Relaxed structures from a DFT study of SiMe3F adsorbed on amorphous Al2O3 with 7.2 OH per nm²

They can include metastable forms and reference structures, such as a clean host or a free molecule. Learned potentials proposed many of the starting structures, and made any amorphous part.

A slab (Al36C3FH23O61Si), relaxed in r2SCAN+rVV10 with the first 52 atoms held:
125
Lattice="10.3634 0 0 -0.0736 10.699 0 0 0 33" pbc="T T F"
H 0.559 4.656 5
H 9.607 0.713 5.199
H 5.632 10.403 5.731
O 0.467 5.129 5.829
O 9.748 10.666 5.761
H 9.216 6.821 6.071
O 5.081 10.394 6.52
H 5.85 3.325 6.611
H 1.074 0.032 6.696
O 8.667 6.339 6.703
O 9.895 2.857 6.856
O 7.309 9.059 6.923
O 7.394 1.112 7.008
O 5.21 2.731 7.013
O 2.407 3.369 7.13
Al 9.449 4.684 7.081
Al 1.776 5.05 7.104
O 2.843 6.349 7.106
Al 8.641 10.293 7.097
O 1.708 0.529 7.281
Al 1.059 2.227 7.485
Al 5.694 1.061 7.626
O 7.882 4.029 7.639
O 9.609 8.793 7.656
Al 5.698 9.097 7.78
Al 8.473 2.212 7.85
Al 8.071 7.673 7.858
O 3.776 9.044 8.201
Al 3.864 3.176 8.336
O 0.419 4.942 8.326
O 9.387 0.712 8.424
Al 3.141 7.388 8.432
O 4.031 1.361 8.509
O 6.329 7.542 8.528
Al 2.936 10.63 8.5
O 5.972 10.427 8.972
Al 6.879 4.149 9.114
O 0.801 2.328 9.245
O 5.134 4.168 9.174
Al 10.305 8.272 9.16
O 1.593 7.613 9.329
O 9.011 7.104 9.36
O 7.605 2.534 9.503
O 2.728 4.054 9.619
Al 0.226 0.58 9.739
O 4.096 6.629 9.674
Al 0.954 4.024 9.782
O 1.936 10.629 9.955
O 7.274 5.504 10.122
Al 5.875 6.843 10.183
O 9.971 9.604 10.252
Al 4.009 4.947 10.604
Al 5.897 10.118 10.643
Al 8.886 5.942 10.719
O 10.045 4.547 10.952
Al 8.027 1.818 11.086
Al 1.988 7.264 11.078
O 9.751 1.325 11.212
O 6.376 8.444 11.202
O 4.395 10.53 11.498
O 6.889 0.561 11.582
O 2.477 5.646 11.562
O 5.233 5.974 11.616
O 0.262 7.419 11.652
Al 2.558 10.395 11.685
O 4.526 3.557 11.755
Al 10.098 9.124 11.898
O 2.74 8.53 12.055
O 7.674 3.124 12.192
O 2.316 1.428 12.328
O 8.595 5.934 12.538
O 0.887 10.224 12.53
Al 0.41 1.206 12.709
Al 3.506 2.59 12.83
Al 6.032 3.337 12.763
Al 9.615 4.359 12.812
Al 7.065 8.477 12.886
Al 5.36 0.233 13.034
O 8.813 8.638 12.963
O 0.287 2.916 13.344
Al 2.262 5.345 13.3
Al 5.143 6.129 13.317
Al 9.954 7.018 13.434
O 5.087 1.91 13.496
O 0.544 5.495 13.521
H 1.219 3.256 13.652
O 2.637 3.737 13.801
O 6.621 9.977 13.793
O 9.425 0.91 13.931
O 6.035 4.697 13.892
O 3.495 6.559 13.869
O 6.476 7.146 13.858
Al 2.851 8.327 13.92
O 3.888 9.984 13.903
O 0.99 8.037 14.146
Al 7.615 5.622 14.298
O 8.659 4.133 14.383
Al 8.058 10.641 14.628
Al 9.184 2.505 14.865
O 8.926 6.785 14.939
H 3.87 10.103 14.866
H 0.777 8.444 14.994
O 7.62 1.549 15.34
H 8.662 7.629 15.356
O 3.027 8.599 15.684
O 8.537 9.456 15.814
H 6.902 1.804 15.917
H 3.914 5.566 16.119
F 7.005 5.528 16.181
O 10.13 2.447 16.302
H 2.796 7.887 16.28
H 0.362 3.169 16.5
H 5.312 8.169 16.506
H 9.103 9.775 16.519
H 4.477 4.081 16.88
C 4.362 5.156 17.027
H 6.895 8.262 17.293
Si 5.973 5.982 17.409
C 5.898 7.821 17.361
H 3.657 5.307 17.849
H 5.415 8.203 18.265
H 6.948 4.215 18.826
C 6.804 5.294 18.913
H 7.784 5.751 19.062
H 6.207 5.482 19.808

A slab (Al36C3FH23O61Si), relaxed in r2SCAN+rVV10 with the first 52 atoms held:
125
Lattice="10.3634 0 0 -0.0736 10.699 0 0 0 33" pbc="T T F"
H 0.559 4.656 5
H 9.607 0.713 5.199
H 5.632 10.403 5.731
O 0.467 5.129 5.829
O 9.748 10.666 5.761
H 9.216 6.821 6.071
O 5.081 10.394 6.52
H 5.85 3.325 6.611
H 1.074 0.032 6.696
O 8.667 6.339 6.703
O 9.895 2.857 6.856
O 7.309 9.059 6.923
O 7.394 1.112 7.008
O 5.21 2.731 7.013
O 2.407 3.369 7.13
Al 9.449 4.684 7.081
Al 1.776 5.05 7.104
O 2.843 6.349 7.106
Al 8.641 10.293 7.097
O 1.708 0.529 7.281
Al 1.059 2.227 7.485
Al 5.694 1.061 7.626
O 7.882 4.029 7.639
O 9.609 8.793 7.656
Al 5.698 9.097 7.78
Al 8.473 2.212 7.85
Al 8.071 7.673 7.858
O 3.776 9.044 8.201
Al 3.864 3.176 8.336
O 0.419 4.942 8.326
O 9.387 0.712 8.424
Al 3.141 7.388 8.432
O 4.031 1.361 8.509
O 6.329 7.542 8.528
Al 2.936 10.63 8.5
O 5.972 10.427 8.972
Al 6.879 4.149 9.114
O 0.801 2.328 9.245
O 5.134 4.168 9.174
Al 10.305 8.272 9.16
O 1.593 7.613 9.329
O 9.011 7.104 9.36
O 7.605 2.534 9.503
O 2.728 4.054 9.619
Al 0.226 0.58 9.739
O 4.096 6.629 9.674
Al 0.954 4.024 9.782
O 1.936 10.629 9.955
O 7.274 5.504 10.122
Al 5.875 6.843 10.183
O 9.971 9.604 10.252
Al 4.009 4.947 10.604
Al 5.895 10.123 10.644
Al 8.886 5.938 10.717
O 10.046 4.542 10.953
Al 8.03 1.818 11.085
Al 1.993 7.263 11.077
O 9.754 1.324 11.216
O 6.372 8.447 11.197
O 4.393 10.537 11.501
O 6.891 0.566 11.576
O 2.477 5.645 11.566
O 5.233 5.973 11.616
O 0.269 7.423 11.656
Al 2.557 10.392 11.683
O 4.526 3.555 11.757
Al 10.095 9.126 11.896
O 2.748 8.528 12.051
O 7.684 3.123 12.198
O 2.314 1.426 12.332
O 8.599 5.93 12.533
O 0.89 10.218 12.527
Al 0.41 1.196 12.714
Al 3.505 2.588 12.83
Al 6.036 3.336 12.762
Al 9.612 4.355 12.813
Al 7.064 8.481 12.879
Al 5.346 0.229 13.043
O 8.811 8.636 12.953
Al 2.262 5.347 13.307
Al 5.148 6.125 13.321
O 0.278 2.904 13.367
Al 9.964 7.019 13.426
O 5.088 1.911 13.5
O 0.541 5.486 13.523
H 1.224 3.255 13.653
O 2.619 3.728 13.798
O 6.483 7.145 13.844
O 6.616 9.98 13.784
O 9.429 0.891 13.94
O 6.045 4.695 13.889
O 3.503 6.55 13.874
Al 2.861 8.317 13.915
O 3.888 9.977 13.909
O 1.009 8.023 14.148
Al 7.618 5.633 14.283
O 8.661 4.141 14.392
Al 8.043 10.642 14.635
Al 9.186 2.501 14.85
O 8.927 6.806 14.924
H 3.903 10.023 14.882
H 0.903 8.215 15.088
O 7.617 1.562 15.33
H 8.647 7.66 15.315
O 3.003 8.567 15.693
H 6.834 1.858 15.793
O 8.46 9.439 15.826
F 7.015 5.553 16.174
H 3.221 7.803 16.227
O 10.065 2.468 16.337
H 0.564 2.877 16.399
H 9.081 9.717 16.502
H 9.869 5.144 16.998
H 9.6 6.783 17.613
H 7.897 2.959 17.697
Si 7.562 5.386 17.743
C 9.374 5.729 17.774
H 6.161 3.358 17.877
C 7.177 3.629 18.174
H 6.69 7.628 18.215
H 5.48 6.398 18.604
H 9.78 5.428 18.744
C 6.545 6.636 18.651
H 7.255 3.476 19.254
H 6.831 6.686 19.704

A slab (Al36C3FH23O61Si), relaxed in r2SCAN+rVV10 with the first 52 atoms held:
125
Lattice="10.3634 0 0 -0.0736 10.699 0 0 0 33" pbc="T T F"
H 0.559 4.656 5
H 9.607 0.713 5.199
H 5.632 10.403 5.731
O 0.467 5.129 5.829
O 9.748 10.666 5.761
H 9.216 6.821 6.071
O 5.081 10.394 6.52
H 5.85 3.325 6.611
H 1.074 0.032 6.696
O 8.667 6.339 6.703
O 9.895 2.857 6.856
O 7.309 9.059 6.923
O 7.394 1.112 7.008
O 5.21 2.731 7.013
O 2.407 3.369 7.13
Al 9.449 4.684 7.081
Al 1.776 5.05 7.104
O 2.843 6.349 7.106
Al 8.641 10.293 7.097
O 1.708 0.529 7.281
Al 1.059 2.227 7.485
Al 5.694 1.061 7.626
O 7.882 4.029 7.639
O 9.609 8.793 7.656
Al 5.698 9.097 7.78
Al 8.473 2.212 7.85
Al 8.071 7.673 7.858
O 3.776 9.044 8.201
Al 3.864 3.176 8.336
O 0.419 4.942 8.326
O 9.387 0.712 8.424
Al 3.141 7.388 8.432
O 4.031 1.361 8.509
O 6.329 7.542 8.528
Al 2.936 10.63 8.5
O 5.972 10.427 8.972
Al 6.879 4.149 9.114
O 0.801 2.328 9.245
O 5.134 4.168 9.174
Al 10.305 8.272 9.16
O 1.593 7.613 9.329
O 9.011 7.104 9.36
O 7.605 2.534 9.503
O 2.728 4.054 9.619
Al 0.226 0.58 9.739
O 4.096 6.629 9.674
Al 0.954 4.024 9.782
O 1.936 10.629 9.955
O 7.274 5.504 10.122
Al 5.875 6.843 10.183
O 9.971 9.604 10.252
Al 4.009 4.947 10.604
Al 5.887 10.125 10.645
Al 8.892 5.932 10.698
O 10.054 4.548 10.95
Al 8.021 1.814 11.084
Al 1.99 7.27 11.085
O 9.747 1.322 11.223
O 6.373 8.445 11.186
O 4.39 10.53 11.515
O 6.9 0.551 11.569
O 2.476 5.649 11.567
O 5.234 5.969 11.618
O 0.27 7.424 11.667
Al 2.55 10.393 11.686
O 4.523 3.561 11.753
Al 10.096 9.125 11.898
O 2.732 8.535 12.072
O 7.64 3.121 12.177
O 2.319 1.417 12.331
O 8.615 5.93 12.508
O 0.876 10.227 12.539
Al 0.401 1.208 12.73
Al 3.502 2.587 12.817
Al 6.017 3.328 12.77
Al 9.674 4.354 12.807
Al 7.066 8.497 12.863
O 8.818 8.625 12.969
Al 5.342 0.219 13.064
O 0.319 2.924 13.314
Al 2.269 5.349 13.309
Al 5.127 6.135 13.321
O 5.075 1.908 13.489
O 0.549 5.507 13.538
Al 9.964 7.037 13.461
H 1.243 3.251 13.647
O 2.657 3.743 13.796
O 6.49 7.138 13.8
O 6.633 9.98 13.77
O 6.043 4.708 13.91
O 3.494 6.558 13.877
Al 2.856 8.323 13.948
O 3.929 9.93 13.939
O 9.432 0.939 13.985
Al 7.638 5.631 14.084
O 0.986 8.044 14.181
O 8.638 4.135 14.33
Al 8.057 10.626 14.644
Al 9.069 2.513 14.906
O 8.856 6.732 14.94
H 4.008 9.995 14.908
H 2.468 1.218 15.038
H 0.838 8.335 15.09
O 7.561 1.51 15.341
H 8.579 7.582 15.345
O 3.015 8.527 15.724
O 8.522 9.382 15.767
H 6.763 1.638 15.864
H 4.347 3.654 15.877
C 2.349 1.013 16.105
H 3.108 7.732 16.247
H 2.125 10.636 16.227
F 5.128 0.783 16.409
H 1.45 1.541 16.436
O 9.968 2.648 16.369
H 10.268 3.529 16.594
H 8.812 9.63 16.646
C 4.215 3.361 16.921
Si 3.83 1.551 17.061
H 3.394 3.957 17.327
H 5.12 3.621 17.477
C 3.753 0.981 18.825
H 3.551 10.597 18.87
H 2.906 1.439 19.341
H 4.66 1.24 19.375

A slab (Al36C3FH23O61Si), relaxed in r2SCAN+rVV10 with the first 52 atoms held:
125
Lattice="10.3634 0 0 -0.0736 10.699 0 0 0 33" pbc="T T F"
H 0.559 4.656 5
H 9.607 0.713 5.199
H 5.632 10.403 5.731
O 0.467 5.129 5.829
O 9.748 10.666 5.761
H 9.216 6.821 6.071
O 5.081 10.394 6.52
H 5.85 3.325 6.611
H 1.074 0.032 6.696
O 8.667 6.339 6.703
O 9.895 2.857 6.856
O 7.309 9.059 6.923
O 7.394 1.112 7.008
O 5.21 2.731 7.013
O 2.407 3.369 7.13
Al 9.449 4.684 7.081
Al 1.776 5.05 7.104
O 2.843 6.349 7.106
Al 8.641 10.293 7.097
O 1.708 0.529 7.281
Al 1.059 2.227 7.485
Al 5.694 1.061 7.626
O 7.882 4.029 7.639
O 9.609 8.793 7.656
Al 5.698 9.097 7.78
Al 8.473 2.212 7.85
Al 8.071 7.673 7.858
O 3.776 9.044 8.201
Al 3.864 3.176 8.336
O 0.419 4.942 8.326
O 9.387 0.712 8.424
Al 3.141 7.388 8.432
O 4.031 1.361 8.509
O 6.329 7.542 8.528
Al 2.936 10.63 8.5
O 5.972 10.427 8.972
Al 6.879 4.149 9.114
O 0.801 2.328 9.245
O 5.134 4.168 9.174
Al 10.305 8.272 9.16
O 1.593 7.613 9.329
O 9.011 7.104 9.36
O 7.605 2.534 9.503
O 2.728 4.054 9.619
Al 0.226 0.58 9.739
O 4.096 6.629 9.674
Al 0.954 4.024 9.782
O 1.936 10.629 9.955
O 7.274 5.504 10.122
Al 5.875 6.843 10.183
O 9.971 9.604 10.252
Al 4.009 4.947 10.604
Al 5.895 10.123 10.644
Al 8.886 5.938 10.717
O 10.046 4.543 10.953
Al 8.03 1.818 11.085
Al 1.994 7.263 11.077
O 9.754 1.324 11.216
O 6.372 8.447 11.198
O 4.393 10.537 11.501
O 6.891 0.565 11.576
O 2.477 5.645 11.566
O 5.233 5.973 11.617
O 0.27 7.423 11.656
Al 2.558 10.392 11.683
O 4.527 3.556 11.758
Al 10.095 9.126 11.895
O 2.748 8.528 12.051
O 7.684 3.123 12.198
O 2.314 1.426 12.331
O 8.6 5.93 12.533
O 0.891 10.218 12.527
Al 0.41 1.196 12.713
Al 3.506 2.588 12.83
Al 6.037 3.336 12.763
Al 9.613 4.355 12.813
Al 7.064 8.481 12.88
Al 5.348 0.229 13.043
O 8.812 8.636 12.953
Al 2.263 5.347 13.307
Al 5.149 6.125 13.322
O 0.28 2.904 13.367
Al 9.965 7.02 13.425
O 5.089 1.911 13.5
O 0.542 5.486 13.523
H 1.226 3.255 13.653
O 2.619 3.727 13.798
O 6.484 7.145 13.845
O 6.617 9.981 13.785
O 9.429 0.891 13.939
O 6.047 4.695 13.891
O 3.504 6.55 13.874
Al 2.861 8.317 13.915
O 3.89 9.976 13.91
O 1.01 8.023 14.147
Al 7.62 5.633 14.284
O 8.663 4.14 14.392
Al 8.044 10.642 14.636
Al 9.189 2.501 14.849
O 8.928 6.807 14.923
H 3.905 10.021 14.882
H 0.904 8.215 15.087
O 7.619 1.563 15.332
H 8.648 7.662 15.313
O 3.002 8.567 15.693
H 6.839 1.859 15.798
O 8.461 9.44 15.826
F 7.03 5.546 16.18
H 3.225 7.804 16.227
O 10.07 2.466 16.335
H 0.573 2.868 16.396
H 9.084 9.717 16.501
H 9.903 5.149 16.957
H 9.647 6.784 17.588
H 7.936 2.962 17.709
Si 7.608 5.39 17.741
C 9.42 5.729 17.745
H 6.205 3.365 17.918
C 7.227 3.638 18.193
H 6.753 7.639 18.209
H 5.545 6.419 18.632
H 9.839 5.419 18.706
C 6.611 6.652 18.657
H 7.326 3.494 19.272
H 6.919 6.71 19.703
